Relaxed structures: F-43m AlAs(110) on Fm-3m LuN(100)

3 cells of AlAs(110) on 6 of LuN(100), with [1-1-2] along [011]; the film is strained by +1.9% and −3.9% in the plane and +0.9% along its normal. The learned potential PET-MAD placed the film on the substrate, for up to three pairs of terminations. DFT then relaxed up to 6 Å on each side of the interface, with the rest of the substrate held and the rest of the film rigid, and the same atoms of each slab alone.

The interface (27 Al, 27 As, 60 Lu and 60 N atoms), relaxed in r2SCAN+rVV10:
174
Lattice="6.6692 0 0 0 10.0038 0 0 0 53.76" pbc="T T F"
N 0.001 0.001 6.862
N 3.335 0.001 6.862
Lu 1.668 1.668 6.861
Lu 5.003 1.668 6.861
N 0.001 3.335 6.862
N 3.335 3.335 6.862
Lu 1.668 5.002 6.861
Lu 5.003 5.002 6.861
N 0.001 6.67 6.862
N 3.335 6.67 6.862
Lu 1.668 8.337 6.861
Lu 5.003 8.337 6.861
N 1.667 1.67 9.143
N 5.002 1.67 9.143
N 1.667 5.004 9.143
N 5.002 5.004 9.143
N 1.667 8.339 9.143
N 5.002 8.339 9.143
Lu 0.002 3.334 9.162
Lu 3.336 3.334 9.162
Lu 0.002 6.668 9.162
Lu 3.336 6.668 9.162
Lu 0.002 10.003 9.162
Lu 3.336 10.003 9.162
N 0 0 11.503
N 3.335 0 11.503
Lu 1.667 1.667 11.503
Lu 5.002 1.667 11.503
N 0 3.335 11.503
N 3.335 3.335 11.503
Lu 1.667 5.002 11.503
Lu 5.002 5.002 11.503
N 0 6.669 11.503
N 3.335 6.669 11.503
Lu 1.667 8.336 11.503
Lu 5.002 8.336 11.503
Lu 0 0 13.861
Lu 3.335 0 13.861
N 1.667 1.667 13.861
N 5.002 1.667 13.861
Lu 0 3.335 13.861
Lu 3.335 3.335 13.861
N 1.667 5.002 13.861
N 5.002 5.002 13.861
Lu 0 6.669 13.861
Lu 3.335 6.669 13.861
N 1.667 8.336 13.861
N 5.002 8.336 13.861
N 0 0 16.218
N 3.335 0 16.218
Lu 1.667 1.667 16.218
Lu 5.002 1.667 16.218
N 0 3.335 16.218
N 3.335 3.335 16.218
Lu 1.667 5.002 16.218
Lu 5.002 5.002 16.218
N 0 6.669 16.218
N 3.335 6.669 16.218
Lu 1.667 8.336 16.218
Lu 5.002 8.336 16.218
Lu 0 0 18.576
Lu 3.335 0 18.576
N 1.667 1.667 18.576
N 5.002 1.667 18.576
Lu 0 3.335 18.576
Lu 3.335 3.335 18.576
N 1.667 5.002 18.576
N 5.002 5.002 18.576
Lu 0 6.669 18.576
Lu 3.335 6.669 18.576
N 1.667 8.336 18.576
N 5.002 8.336 18.576
N 0 0 20.934
N 3.335 0 20.934
Lu 1.667 1.667 20.934
Lu 5.002 1.667 20.934
N 0 3.335 20.934
N 3.335 3.335 20.934
Lu 1.667 5.002 20.934
Lu 5.002 5.002 20.934
N 0 6.669 20.934
N 3.335 6.669 20.934
Lu 1.667 8.336 20.934
Lu 5.002 8.336 20.934
Lu 0 0 23.292
Lu 3.335 0 23.292
N 1.667 1.667 23.292
N 5.002 1.667 23.292
Lu 0 3.335 23.292
Lu 3.335 3.335 23.292
N 1.667 5.002 23.292
N 5.002 5.002 23.292
Lu 0 6.669 23.292
Lu 3.335 6.669 23.292
N 1.667 8.336 23.292
N 5.002 8.336 23.292
N 3.381 0.034 25.628
Lu 5.01 1.649 25.638
Lu 1.656 5.001 25.582
Lu 4.988 4.982 25.647
N 3.282 6.644 25.643
N 0.033 6.651 25.644
Lu 1.662 8.314 25.625
Lu 5.005 8.351 25.634
N 6.648 0.003 25.673
Lu 1.696 1.667 25.663
N 0 3.344 25.673
N 3.342 3.333 25.708
N 1.635 1.739 27.842
N 4.934 5.121 27.79
N 1.733 8.373 27.797
N 4.97 8.314 27.885
Lu 0.013 3.284 27.987
Lu 3.339 6.705 27.954
Lu 6.555 6.71 27.986
Lu 0.116 9.945 28.006
Lu 3.337 9.95 27.979
Lu 3.339 3.373 28.107
N 5.097 1.582 28.261
N 1.628 4.909 28.454
Al 5.052 1.614 30.247
Al 1.079 4.952 30.326
As 2.869 0.606 30.638
As 5.349 3.981 30.55
As 0.747 7.346 30.638
Al 2.84 8.314 31.174
As 6.284 0.619 32.373
As 1.996 3.946 32.434
Al 1.866 1.491 32.624
Al 4.307 4.663 32.601
As 4.245 7.148 32.684
Al 6.424 8.185 32.67
Al 5.325 1.419 34.522
Al 0.925 4.778 34.528
As 3.037 0.603 34.59
As 5.342 3.883 34.64
As 0.855 7.249 34.627
Al 3.094 8.137 34.634
As 6.407 0.589 36.611
Al 1.993 1.453 36.612
As 1.96 3.924 36.611
Al 4.216 4.788 36.612
As 4.184 7.258 36.611
Al 6.439 8.122 36.612
As 3.072 0.589 38.633
Al 5.328 1.453 38.633
As 5.295 3.924 38.633
Al 0.882 4.788 38.633
As 0.849 7.258 38.633
Al 3.105 8.122 38.633
As 6.407 0.589 40.654
Al 1.993 1.453 40.654
As 1.96 3.924 40.654
Al 4.216 4.788 40.654
As 4.184 7.258 40.654
Al 6.439 8.122 40.654
As 3.051 0.608 42.695
Al 5.317 1.468 42.65
As 5.274 3.943 42.695
Al 0.871 4.803 42.65
As 0.828 7.277 42.695
Al 3.094 8.137 42.65
As 6.406 0.579 44.665
As 1.96 3.914 44.665
As 4.183 7.248 44.665
Al 2 1.438 44.79
Al 4.223 4.772 44.79
Al 6.446 8.107 44.79
Al 4.967 1.701 46.248
Al 0.521 5.036 46.248
Al 2.744 8.371 46.248
As 2.912 0.681 46.942
As 5.135 4.016 46.942
As 0.689 7.35 46.942

The strained slab of F-43m AlAs(110) alone (27 Al and 27 As atoms), relaxed in r2SCAN+rVV10:
54
Lattice="6.6692 0 0 0 10.0038 0 0 0 30.24" pbc="T T F"
As 2.929 0.689 6.804
As 5.151 4.023 6.804
As 0.705 7.357 6.804
Al 4.995 1.702 7.485
Al 0.548 5.036 7.484
Al 2.771 8.371 7.484
Al 2.014 1.439 8.963
Al 4.237 4.774 8.963
Al 6.461 8.108 8.963
As 6.419 0.58 9.078
As 1.972 3.915 9.078
As 4.195 7.25 9.078
As 3.063 0.609 11.052
Al 5.332 1.468 11.099
As 5.286 3.943 11.052
Al 0.885 4.803 11.099
As 0.84 7.278 11.052
Al 3.108 8.137 11.099
As 6.418 0.59 13.097
Al 2.005 1.454 13.097
As 1.972 3.925 13.097
Al 4.228 4.789 13.097
As 4.195 7.259 13.097
Al 6.451 8.123 13.097
As 3.084 0.59 15.118
Al 5.339 1.454 15.119
As 5.307 3.925 15.118
Al 0.893 4.789 15.119
As 0.861 7.259 15.118
Al 3.116 8.123 15.119
As 6.418 0.59 17.14
Al 2.005 1.454 17.14
As 1.972 3.925 17.14
Al 4.228 4.789 17.14
As 4.195 7.259 17.14
Al 6.451 8.123 17.14
Al 5.329 1.469 19.136
Al 0.883 4.804 19.136
Al 3.106 8.138 19.136
As 3.063 0.609 19.181
As 5.286 3.944 19.181
As 0.84 7.278 19.181
As 6.418 0.58 21.151
As 1.972 3.915 21.151
As 4.195 7.249 21.151
Al 2.012 1.439 21.276
Al 4.235 4.774 21.276
Al 6.458 8.108 21.276
Al 4.979 1.702 22.733
Al 0.532 5.037 22.733
Al 2.755 8.372 22.733
As 2.923 0.682 23.428
As 5.146 4.017 23.428
As 0.7 7.351 23.428
